Relaxed structures from a DFT study of these cases:
- a Ga dangling bond (backed by three N) with added H near the interface of SiO2 on the polar faces of Al0.25Ga0.75N
- a Ga dangling bond (backed by three N) near the interface of SiO2 on the polar faces of Al0.25Ga0.75N

They can include metastable forms and reference structures, such as a clean host or a free molecule. Learned potentials proposed many of the starting structures, and made any amorphous part.

A periodic cell (Al20Ga59H6N75O73Si33, charge +1, net moment 1 μB), relaxed in r2SCAN:
266
Lattice="11.4786 0 0 -0.4415 11.4701 0 0.8757 -0.6175 24.9292" pbc="T T T"
N 2.301 8.83 0.444
N 8.497 7.169 0.489
N 4.627 11.056 0.591
N 9.406 4.149 0.688
N 6.245 4.889 0.748
N 3.298 5.708 0.725
N 0.162 6.438 0.707
N 5.423 7.925 0.687
N 10.757 9.557 0.848
N 7.788 10.317 0.844
N 1.884 0.408 0.866
N 10.377 1.124 0.932
N 7.228 1.897 0.869
N 4.134 2.687 0.949
N 1.036 3.386 0.853
Ga 10.295 7.705 1.234
Ga 4.095 9.291 1.218
Ga 3.747 0.839 1.315
Ga 11.157 4.692 1.343
Ga 8.038 5.401 1.258
Ga 1.921 7.025 1.27
Ga 7.223 8.508 1.307
Al 1.054 10.058 1.283
Ga 6.798 0.077 1.355
Ga 9.019 2.385 1.409
Ga 2.787 3.966 1.433
Al 5.022 6.169 1.381
Al 9.488 10.847 1.44
Al 0.597 1.648 1.46
Ga 5.912 3.163 1.498
N 8.04 5.446 3.248
N 10.28 7.718 3.216
N 4.111 9.223 3.224
N 1.107 9.98 3.203
N 6.78 0.084 3.306
N 3.731 0.851 3.288
N 0.632 1.64 3.325
N 11.175 4.687 3.291
N 5.012 6.215 3.282
N 1.978 7.01 3.259
N 7.165 8.481 3.26
N 9.45 10.791 3.315
N 8.98 2.401 3.355
N 5.914 3.202 3.412
N 2.813 3.993 3.366
Ga 1.954 0.324 3.88
Ga 10.33 1.12 3.934
Ga 4.127 2.65 3.947
Ga 9.398 4.206 3.927
Al 6.324 4.973 3.922
Al 3.267 5.746 3.91
Ga 0.169 6.479 3.876
Ga 8.521 7.22 3.894
Al 5.429 7.986 3.867
Al 2.387 8.758 3.884
Ga 10.789 9.498 3.865
Ga 7.667 10.27 3.919
Ga 4.579 11.017 3.919
Ga 7.215 1.87 3.969
Ga 1.036 3.431 3.95
N 1.944 0.34 5.828
N 6.331 4.972 5.821
N 3.238 5.757 5.816
N 5.421 8.027 5.783
N 2.41 8.739 5.815
N 10.782 9.513 5.817
N 10.325 1.111 5.872
N 7.197 1.837 5.908
N 4.12 2.648 5.889
N 1 3.444 5.885
N 9.448 4.214 5.879
N 0.192 6.452 5.856
N 8.53 7.246 5.854
N 7.63 10.308 5.88
N 4.605 11.008 5.889
Al 1.934 6.984 6.423
Al 6.771 0.086 6.486
Ga 3.706 0.84 6.481
Ga 0.624 1.621 6.476
Ga 8.986 2.397 6.459
Ga 5.904 3.185 6.489
Ga 2.788 3.959 6.455
Al 11.19 4.698 6.455
Ga 8.085 5.463 6.515
Ga 5.016 6.247 6.503
Ga 10.311 7.744 6.46
Ga 7.181 8.506 6.498
Al 4.147 9.255 6.454
Ga 1.063 10.031 6.459
Ga 9.438 10.779 6.452
N 11.191 4.672 8.346
N 1.936 6.964 8.331
N 6.769 0.106 8.387
N 3.68 0.886 8.439
N 0.657 1.577 8.423
N 8.985 2.385 8.384
N 5.873 3.226 8.447
N 2.817 3.92 8.396
N 10.286 7.776 8.417
N 4.186 9.232 8.372
N 1.074 10.096 8.43
N 9.448 10.768 8.395
N 8.043 5.446 8.475
N 5.068 6.247 8.503
N 7.142 8.481 8.47
Al 4.124 2.675 8.944
Ga 0.131 6.467 8.943
Ga 2.389 8.763 8.925
Ga 10.319 1.103 8.982
Ga 7.214 1.908 9.028
Ga 1.041 3.389 9.035
Ga 9.424 4.167 9.019
Ga 3.282 5.686 9.033
Ga 7.668 10.283 9.01
Ga 4.567 11.043 9.032
Al 1.967 0.371 9.057
Al 6.324 4.949 9.133
Ga 8.524 7.242 9.103
Ga 10.791 9.542 9.085
Al 5.428 8.008 9.156
N 4.088 2.733 10.783
N 10.305 1.121 10.888
N 9.445 4.103 10.938
N 0.158 6.5 10.875
N 2.369 8.692 10.863
N 7.703 10.291 10.929
N 1.999 0.397 11.009
N 7.26 1.916 10.982
N 0.994 3.313 10.985
N 3.208 5.723 11.024
N 4.538 11.026 11.023
N 6.322 4.931 11.099
N 8.542 7.247 11.053
N 10.838 9.588 11.097
Al 1.885 6.961 11.196
N 5.35 8.08 11.153
Ga 6.795 0.113 11.529
Ga 3.812 1.006 11.526
Ga 11.21 4.679 11.522
Al 0.557 1.541 11.573
Al 9.021 2.366 11.572
Ga 5.823 3.082 11.586
Ga 1.196 10.062 11.605
Ga 9.436 10.836 11.564
Ga 2.756 3.896 11.652
Ga 8.152 5.414 11.659
Ga 10.336 7.747 11.736
Ga 7.217 8.546 11.698
Al 3.95 9.341 11.666
Ga 4.978 6.219 11.808
O 5.067 1.962 13.029
O 2.66 9.774 13.11
O 11.718 0.951 13.188
H 2.77 3.782 13.175
O 6.952 -0.065 13.298
O 9.318 2.136 13.262
O 11.395 5.14 13.262
H 10.508 7.864 13.264
O 8.709 5.22 13.367
O 7.537 8.913 13.464
O 4.995 6.02 13.629
O 9.093 11.037 13.746
Si 10.303 1.083 13.974
Si 7.505 10.408 14.055
Si 10.099 5.228 14.199
Si 5.202 2.265 14.643
O 3.27 7.695 14.567
Si 3.001 9.279 14.676
O 6.386 3.402 14.754
O 4.399 10.033 14.895
Si 4.133 6.361 14.952
O 3.729 2.724 15.131
O 10.166 4.006 15.239
O 2.987 5.235 15.233
O 10.085 6.562 15.15
O 10.63 1.459 15.508
O 5.6 1.009 15.565
O 6.917 10.473 15.572
O 1.157 3.236 15.689
Si 2.69 3.752 15.822
O 1.894 9.534 15.823
O 7.75 5.592 15.854
Si 5.365 10.908 15.857
Si 11.074 2.95 16.03
Si 7.117 4.076 16.05
O 5.027 6.604 16.322
Si 8.934 6.675 16.275
O 8.634 8.272 16.505
O 10.923 9.65 16.64
O 8.133 3.019 16.731
O 5.912 4.287 17.116
Si 0.968 9.385 17.166
Si 9.473 9.395 17.345
O 4.861 10.551 17.341
O 2.986 3.787 17.387
O 10.619 3.064 17.589
Si 5.577 5.781 17.649
O 8.62 10.751 17.619
O 9.459 6.175 17.723
O 1.07 7.924 17.907
Si 9.057 2.971 18.077
O 1.437 10.526 18.24
O 6.915 6.294 18.462
Si 3.13 4.615 18.747
O 4.384 5.647 18.72
O 9.869 8.906 18.843
Si 5.36 -0.458 18.892
Si 8.466 0.039 18.949
O 8.865 1.592 18.872
Si 8.42 5.786 18.912
O 1.822 5.537 18.972
O 6.89 -0.072 19.141
O 4.479 0.896 19.093
O 8.561 4.173 19.06
Si 1.375 7.062 19.275
Si 1.676 -0.374 19.761
O 3.396 3.437 19.809
O 4.443 9.741 19.8
O 2.088 1.179 19.949
O 2.597 7.815 20.018
Si 3.571 1.853 20.056
Si 9.942 9.838 20.181
O 11.179 10.868 20.176
O 8.895 6.503 20.274
O 11.568 6.887 20.265
O 8.644 10.779 20.26
Si 3.26 9.111 20.719
O 2.138 10.274 20.82
Si 10.178 7.125 21.049
O 10.034 8.717 21.322
O 4.322 1.869 21.487
O 5.844 -0.243 22.08
O 3.645 8.671 22.245
Si 5.237 1.155 22.577
O 10.101 6.453 22.557
O 5.352 4.159 23.237
O 1.563 7.3 23.235
O 6.142 8.629 23.158
O 6.432 1.951 23.347
O 11.49 4.266 23.283
O 2.757 4.682 23.349
O 10.201 1.904 23.388
O 8.795 4.1 23.375
O 7.402 6.238 23.399
O 1.558 0.878 23.499
O 4.695 6.582 23.528
Si 2.696 8.376 23.549
Ga 6.025 10.363 23.542
O 8.209 -0.567 23.57
O 8.726 8.321 23.571
O 10.346 10.339 23.616
O 4.144 0.615 23.717
Ga 7.04 3.747 23.73
Ga 1.196 5.563 23.679
Si 8.962 6.736 23.676
O 1.99 9.853 23.677
Si 10.22 3.45 23.798
Si 6.155 7.227 23.838
Ga 11.29 0.583 23.877
Si 4.204 5.059 23.856
Si 2.718 -0.067 24.034
Si 8.873 9.849 23.999
H 8.081 1.248 24.772
H 1.94 2.76 24.757
H 11.576 9.034 24.756
H 5.095 2.114 24.865

A periodic cell (Al20Ga59H6N75O73Si33, charge +1, net moment 1 μB), relaxed in r2SCAN:
266
Lattice="11.4786 0 0 -0.4415 11.4701 0 0.8757 -0.6175 24.9292" pbc="T T T"
N 2.295 8.814 0.438
N 8.489 7.146 0.48
N 4.617 11.039 0.574
N 9.402 4.131 0.677
N 6.237 4.867 0.744
N 3.292 5.691 0.715
N 0.158 6.419 0.698
N 5.414 7.906 0.674
N 1.032 3.369 0.842
N 10.748 9.535 0.839
N 7.775 10.304 0.842
N 1.873 0.388 0.859
N 10.369 1.11 0.924
N 7.219 1.88 0.862
N 4.129 2.67 0.951
Ga 8.027 5.377 1.242
Ga 10.287 7.682 1.218
Ga 4.09 9.275 1.202
Ga 6.782 0.061 1.339
Ga 3.738 0.821 1.296
Ga 11.152 4.672 1.33
Ga 1.919 7.006 1.256
Ga 7.213 8.489 1.286
Al 1.048 10.039 1.266
Al 0.591 1.631 1.445
Ga 9.007 2.368 1.394
Ga 2.783 3.948 1.42
Al 5.016 6.148 1.368
Al 9.48 10.831 1.423
Ga 5.905 3.143 1.496
N 8.032 5.414 3.236
N 10.273 7.687 3.205
N 7.156 8.451 3.241
N 4.107 9.197 3.213
N 1.102 9.954 3.19
N 6.767 0.061 3.294
N 3.723 0.824 3.278
N 0.628 1.617 3.311
N 8.97 2.378 3.343
N 11.169 4.658 3.282
N 5.006 6.188 3.275
N 1.974 6.982 3.252
N 9.441 10.769 3.302
N 5.906 3.174 3.413
N 2.807 3.965 3.359
Ga 10.782 9.471 3.834
Ga 1.948 0.3 3.861
Ga 10.326 1.103 3.908
Ga 4.119 2.619 3.94
Ga 1.032 3.403 3.938
Ga 9.389 4.18 3.916
Al 6.319 4.943 3.913
Al 3.264 5.715 3.899
Ga 0.167 6.448 3.858
Ga 8.508 7.188 3.868
Al 5.422 7.959 3.852
Al 2.384 8.731 3.864
Ga 7.651 10.241 3.886
Ga 4.568 10.991 3.908
Ga 7.208 1.842 3.959
N 1.937 0.308 5.815
N 10.326 1.093 5.848
N 6.329 4.931 5.818
N 3.238 5.714 5.81
N 0.195 6.411 5.85
N 8.516 7.202 5.829
N 5.416 7.992 5.773
N 2.41 8.706 5.799
N 10.772 9.478 5.791
N 7.609 10.267 5.849
N 7.194 1.8 5.903
N 4.112 2.606 5.89
N 0.999 3.405 5.877
N 9.442 4.179 5.873
N 4.593 10.974 5.884
Ga 8.981 2.362 6.448
Al 11.185 4.649 6.44
Al 1.943 6.952 6.402
Ga 10.295 7.7 6.402
Al 4.145 9.22 6.444
Ga 1.06 9.997 6.417
Ga 9.415 10.759 6.372
Al 6.761 0.048 6.469
Ga 3.693 0.798 6.484
Ga 0.623 1.586 6.471
Ga 5.895 3.143 6.482
Ga 2.781 3.916 6.452
Ga 8.081 5.425 6.511
Ga 5.018 6.211 6.485
Ga 7.179 8.464 6.478
N 11.187 4.614 8.338
N 1.963 6.935 8.315
N 9.399 10.763 8.303
N 6.761 0.058 8.374
N 0.662 1.536 8.433
N 8.982 2.343 8.381
N 5.86 3.17 8.446
N 2.808 3.867 8.403
N 10.268 7.715 8.363
N 4.188 9.189 8.371
N 1.057 10.054 8.397
N 3.659 0.826 8.456
N 8.039 5.398 8.483
N 5.077 6.203 8.486
N 7.152 8.424 8.46
Ga 0.144 6.43 8.838
Al 4.112 2.615 8.949
Ga 2.382 8.75 8.915
Ga 10.733 9.515 8.925
Ga 10.32 1.061 8.953
Ga 7.21 1.855 9.017
Ga 9.414 4.117 9.015
Ga 3.303 5.631 9.003
Ga 7.654 10.231 8.975
Ga 4.57 11 9.03
Al 1.944 0.303 9.084
Ga 1.033 3.345 9.055
Al 6.314 4.894 9.12
Ga 8.529 7.19 9.111
Al 5.44 7.962 9.143
N 0.236 6.449 10.747
N 4.072 2.654 10.795
N 10.346 0.982 10.871
N 9.437 4.026 10.95
N 2.371 8.681 10.866
N 7.768 10.196 10.902
N 7.271 1.844 10.971
N 3.241 5.67 10.999
N 4.577 10.973 11.03
N 1.971 0.289 11.059
N 0.973 3.275 11.056
N 6.289 4.859 11.078
Al 1.946 6.927 11.071
N 8.585 7.149 11.101
N 5.391 8.032 11.149
Ga 9.597 10.601 11.332
Ga 6.862 0.038 11.541
Ga 3.812 0.923 11.519
Ga 11.182 4.673 11.453
Al 0.547 1.462 11.632
Al 9.04 2.252 11.558
Ga 5.824 3.002 11.586
Al 3.992 9.287 11.646
Ga 2.774 3.852 11.665
Ga 8.101 5.291 11.655
Ga 7.267 8.492 11.74
Ga 4.993 6.175 11.804
Ga 10.393 7.429 11.772
Ga 1.25 9.977 11.833
N 10.888 9.322 12.257
O 10.852 5.868 12.958
O 5.093 1.952 13.061
O 2.697 9.731 13.136
O 11.684 0.888 13.246
O 9.297 2.05 13.246
H 2.808 3.813 13.19
O 7.002 -0.152 13.303
H 10.71 9.461 13.262
O 8.399 5.132 13.434
O 7.662 8.887 13.489
O 5.013 6.115 13.635
Si 10.268 1.044 14.049
Si 9.8 5.426 14.146
Si 7.55 10.372 14.14
O 9.086 11.03 14.124
Si 5.219 2.28 14.668
O 3.276 7.729 14.679
Si 2.994 9.305 14.737
O 6.32 3.489 14.779
O 4.335 10.138 14.943
O 10.392 4.186 14.953
Si 4.165 6.396 14.978
O 9.826 6.755 15.08
O 3.744 2.695 15.186
O 3.049 5.237 15.218
O 10.623 1.624 15.517
O 5.699 1.053 15.588
O 6.852 10.39 15.611
O 1.209 3.3 15.65
Si 2.74 3.775 15.843
O 1.835 9.581 15.823
Si 11.109 3.117 15.93
O 7.646 5.7 15.9
Si 5.358 10.942 15.901
Si 7.061 4.162 16.059
Si 8.787 6.824 16.309
O 5.034 6.625 16.361
O 8.183 3.157 16.638
O 8.518 8.408 16.573
O 10.883 9.684 16.63
O 5.911 4.315 17.192
Si 0.924 9.434 17.181
O 2.983 3.849 17.414
Si 9.434 9.505 17.362
O 4.847 10.617 17.387
O 10.622 3.336 17.469
O 8.618 10.881 17.604
Si 5.561 5.817 17.704
O 9.412 6.295 17.703
O 1.042 7.969 17.904
Si 9.09 3.111 17.999
O 1.382 10.574 18.258
O 6.889 6.367 18.503
O 8.939 1.72 18.784
Si 3.108 4.663 18.786
O 4.364 5.694 18.767
Si 5.381 -0.379 18.931
Si 8.486 0.183 18.93
Si 8.407 5.874 18.915
O 9.844 9.023 18.856
O 8.558 4.263 19.018
O 1.801 5.595 19.001
O 6.906 0.083 19.128
O 4.468 0.951 19.133
Si 1.371 7.131 19.283
Si 1.679 -0.327 19.791
O 3.368 3.485 19.847
O 4.497 9.792 19.819
O 2.078 1.229 19.974
O 2.613 7.891 19.98
Si 3.562 1.902 20.104
Si 9.921 9.932 20.208
O 8.662 10.932 20.248
O 8.896 6.57 20.273
O 11.565 6.999 20.281
O 11.199 10.906 20.257
Si 3.296 9.161 20.717
O 2.183 10.332 20.818
Si 10.167 7.2 21.062
O 9.961 8.787 21.331
O 4.323 1.915 21.526
O 5.794 -0.249 22.068
O 3.65 8.672 22.233
O 10.1 6.483 22.545
Si 5.242 1.156 22.595
O 6.142 8.62 23.146
O 5.355 4.175 23.221
O 1.569 7.287 23.22
O 11.472 4.271 23.27
O 2.753 4.669 23.339
O 6.442 1.923 23.381
O 10.197 1.898 23.371
O 8.783 4.1 23.378
O 7.39 6.232 23.381
O 1.547 0.858 23.49
O 4.667 6.593 23.529
Si 2.705 8.361 23.536
Ga 6.015 10.361 23.504
O 8.203 -0.581 23.557
O 8.714 8.306 23.586
O 10.337 10.325 23.627
O 4.131 0.623 23.732
Ga 7.021 3.704 23.722
Ga 1.195 5.552 23.668
Si 8.949 6.718 23.667
O 1.992 9.836 23.67
Si 10.21 3.444 23.786
Si 4.202 5.053 23.838
Si 6.142 7.217 23.823
Ga 11.279 0.573 23.868
Si 2.714 -0.081 24.025
Si 8.86 9.837 23.998
H 1.94 2.743 24.745
H 11.569 9.012 24.747
H 8.053 1.237 24.765
H 5.105 2.099 24.867

A periodic cell (Al20Ga59H6N75O73Si33, charge +1, net moment 1 μB), relaxed in r2SCAN:
266
Lattice="11.4786 0 0 -0.4415 11.4701 0 0.8757 -0.6175 24.9292" pbc="T T T"
N 8.5 7.158 0.494
N 2.304 8.825 0.453
N 4.63 11.05 0.591
N 9.411 4.141 0.695
N 3.3 5.704 0.732
N 0.166 6.432 0.718
N 5.426 7.92 0.693
N 6.247 4.88 0.756
N 1.887 0.401 0.871
N 10.38 1.117 0.938
N 7.233 1.889 0.874
N 1.04 3.381 0.857
N 10.761 9.55 0.854
N 7.793 10.311 0.853
N 4.14 2.682 0.959
Ga 10.298 7.698 1.238
Ga 4.1 9.287 1.218
Ga 3.752 0.834 1.31
Ga 11.161 4.686 1.348
Ga 8.038 5.392 1.257
Ga 1.927 7.02 1.274
Ga 7.227 8.501 1.308
Al 1.059 10.052 1.286
Ga 6.799 0.069 1.353
Ga 9.022 2.377 1.411
Ga 2.793 3.96 1.431
Al 5.026 6.162 1.382
Al 9.493 10.84 1.445
Al 0.601 1.641 1.461
Ga 5.918 3.155 1.502
N 10.287 7.71 3.225
N 4.119 9.214 3.229
N 1.113 9.972 3.209
N 6.788 0.072 3.309
N 3.738 0.841 3.29
N 0.638 1.632 3.328
N 11.181 4.68 3.299
N 8.047 5.439 3.252
N 5.018 6.208 3.287
N 1.982 7.003 3.269
N 7.174 8.471 3.264
N 9.458 10.781 3.322
N 8.987 2.392 3.359
N 5.922 3.192 3.418
N 2.818 3.986 3.368
Ga 1.962 0.317 3.877
Ga 10.338 1.111 3.932
Ga 4.133 2.641 3.941
Ga 1.043 3.423 3.947
Ga 9.401 4.198 3.926
Al 6.332 4.964 3.92
Al 3.273 5.738 3.909
Ga 0.175 6.472 3.881
Ga 8.528 7.211 3.898
Al 5.439 7.978 3.868
Al 2.396 8.751 3.885
Ga 10.796 9.489 3.87
Ga 7.675 10.258 3.921
Ga 4.586 11.008 3.917
Ga 7.221 1.857 3.966
N 1.954 0.33 5.829
N 6.341 4.961 5.821
N 3.246 5.747 5.817
N 5.439 8.018 5.789
N 2.423 8.731 5.821
N 10.794 9.501 5.83
N 10.336 1.099 5.875
N 7.205 1.821 5.907
N 4.127 2.638 5.887
N 1.008 3.432 5.885
N 9.453 4.202 5.881
N 0.199 6.443 5.872
N 8.544 7.235 5.863
N 7.643 10.292 5.89
N 4.617 10.996 5.892
Ga 8.992 2.382 6.448
Ga 2.796 3.948 6.447
Al 11.195 4.681 6.449
Al 1.946 6.977 6.422
Al 6.784 0.07 6.486
Ga 3.718 0.828 6.472
Ga 0.634 1.61 6.471
Ga 5.912 3.171 6.476
Ga 8.093 5.453 6.514
Ga 5.027 6.238 6.492
Ga 10.318 7.737 6.472
Ga 7.199 8.49 6.51
Al 4.163 9.244 6.453
Ga 1.078 10.024 6.457
Ga 9.449 10.77 6.453
N 11.192 4.647 8.343
N 1.955 6.96 8.335
N 6.788 0.082 8.391
N 3.697 0.872 8.433
N 0.671 1.566 8.428
N 8.987 2.365 8.374
N 5.88 3.206 8.435
N 2.825 3.908 8.392
N 4.209 9.217 8.376
N 1.094 10.092 8.437
N 9.466 10.759 8.404
N 8.045 5.433 8.479
N 5.079 6.239 8.492
N 10.3 7.77 8.45
N 7.175 8.455 8.497
Al 4.133 2.661 8.932
Ga 0.147 6.447 8.908
Ga 2.411 8.763 8.921
Ga 10.328 1.1 8.972
Ga 7.218 1.889 9.015
Ga 1.054 3.377 9.023
Ga 9.413 4.144 8.995
Ga 3.301 5.672 9.016
Ga 7.689 10.262 9.014
Ga 4.582 11.031 9.023
Al 1.989 0.369 9.056
Al 6.318 4.93 9.11
Ga 8.549 7.208 9.145
Ga 10.813 9.544 9.072
Al 5.454 7.992 9.154
N 4.092 2.718 10.77
N 0.234 6.385 10.824
N 10.313 1.152 10.881
N 9.41 4.08 10.918
N 2.396 8.691 10.871
N 7.734 10.254 10.942
N 2.04 0.422 11.015
N 7.255 1.888 10.978
N 1.017 3.283 11.003
N 3.235 5.713 11.006
N 4.551 11.009 11.018
N 6.262 4.886 11.067
Al 1.922 6.95 11.139
N 8.536 7.118 11.126
N 10.937 9.822 11.109
N 5.391 8.061 11.159
Ga 11.194 4.583 11.431
Ga 6.807 0.079 11.515
Ga 3.842 1.005 11.534
Al 0.571 1.522 11.575
Al 9.011 2.356 11.552
Ga 5.812 3.048 11.57
Ga 2.785 3.891 11.645
H 10.715 8.943 11.608
Ga 1.32 10.114 11.647
Ga 9.408 10.914 11.584
Ga 8.051 5.288 11.651
Ga 7.269 8.503 11.729
Al 4.002 9.317 11.654
Ga 4.98 6.204 11.804
Ga 10.323 7.128 12.009
O 5.033 1.945 13.035
O 10.888 5.527 13.047
O 2.68 9.794 13.124
O 11.715 0.976 13.202
O 9.306 2.144 13.248
H 2.785 3.816 13.169
O 6.938 -0.1 13.288
O 8.355 5.042 13.425
O 7.577 8.898 13.494
O 4.978 6.056 13.632
O 9.088 11.056 13.742
Si 10.293 1.104 13.973
Si 7.504 10.401 14.061
Si 9.744 5.246 14.19
O 3.211 7.687 14.584
Si 5.145 2.244 14.652
Si 2.987 9.277 14.698
O 6.284 3.413 14.793
O 4.405 9.986 14.931
Si 4.103 6.364 14.952
O 10.219 4.054 15.12
O 9.799 6.631 15.05
O 3.671 2.68 15.152
O 2.974 5.217 15.21
O 10.591 1.503 15.507
O 5.57 0.987 15.555
O 6.919 10.485 15.576
O 1.131 3.258 15.673
Si 2.669 3.75 15.831
O 1.866 9.556 15.827
O 7.619 5.626 15.903
Si 5.363 10.895 15.873
Si 11.049 2.997 16.001
Si 7.016 4.094 16.078
O 4.974 6.601 16.338
Si 8.777 6.748 16.293
O 8.539 8.344 16.552
O 10.888 9.647 16.636
O 8.105 3.074 16.7
O 5.845 4.284 17.18
Si 0.937 9.397 17.174
O 2.943 3.813 17.396
Si 9.44 9.441 17.366
O 4.878 10.555 17.363
O 10.573 3.161 17.544
O 8.616 10.814 17.628
Si 5.519 5.795 17.681
O 9.387 6.223 17.697
O 1.046 7.931 17.9
Si 9.021 3.027 18.055
O 1.396 10.537 18.249
O 6.859 6.327 18.48
O 4.326 5.673 18.748
Si 3.086 4.622 18.769
Si 5.361 -0.449 18.915
O 8.852 1.649 18.851
Si 8.374 5.829 18.912
O 9.845 8.954 18.858
Si 8.459 0.094 18.961
O 8.52 4.217 19.044
O 1.773 5.541 18.992
O 4.463 0.893 19.104
O 6.886 -0.032 19.159
Si 1.35 7.079 19.279
Si 1.673 -0.367 19.781
O 3.373 3.437 19.814
O 4.451 9.731 19.797
O 2.086 1.184 19.974
O 2.583 7.827 20.003
Si 3.573 1.857 20.083
Si 9.926 9.876 20.205
O 11.182 10.879 20.218
O 8.867 6.541 20.265
O 11.537 6.931 20.262
O 8.649 10.847 20.27
Si 3.265 9.107 20.72
O 2.149 10.275 20.819
Si 10.149 7.152 21.055
O 9.988 8.741 21.333
O 4.348 1.889 21.496
O 5.796 -0.265 22.08
O 3.643 8.644 22.236
O 10.081 6.453 22.544
Si 5.256 1.152 22.591
O 5.354 4.169 23.244
O 1.557 7.302 23.248
O 6.147 8.626 23.161
O 11.48 4.279 23.289
O 6.457 1.925 23.369
O 10.209 1.904 23.389
O 8.789 4.098 23.394
O 2.758 4.685 23.354
O 7.396 6.237 23.401
O 1.557 0.867 23.503
O 4.68 6.596 23.547
Ga 6.027 10.366 23.522
O 8.215 -0.577 23.572
O 8.731 8.311 23.59
Si 2.707 8.366 23.552
O 10.349 10.332 23.625
O 4.139 0.646 23.735
Ga 7.026 3.705 23.731
Ga 1.199 5.562 23.689
Si 8.954 6.723 23.681
O 2.016 9.851 23.676
Si 10.218 3.45 23.804
Si 6.151 7.225 23.842
Ga 11.29 0.577 23.883
Si 4.209 5.061 23.857
Si 2.728 -0.066 24.037
Si 8.875 9.842 24.008
H 8.073 1.243 24.777
H 1.944 2.754 24.761
H 11.581 9.026 24.762
H 5.107 2.108 24.874
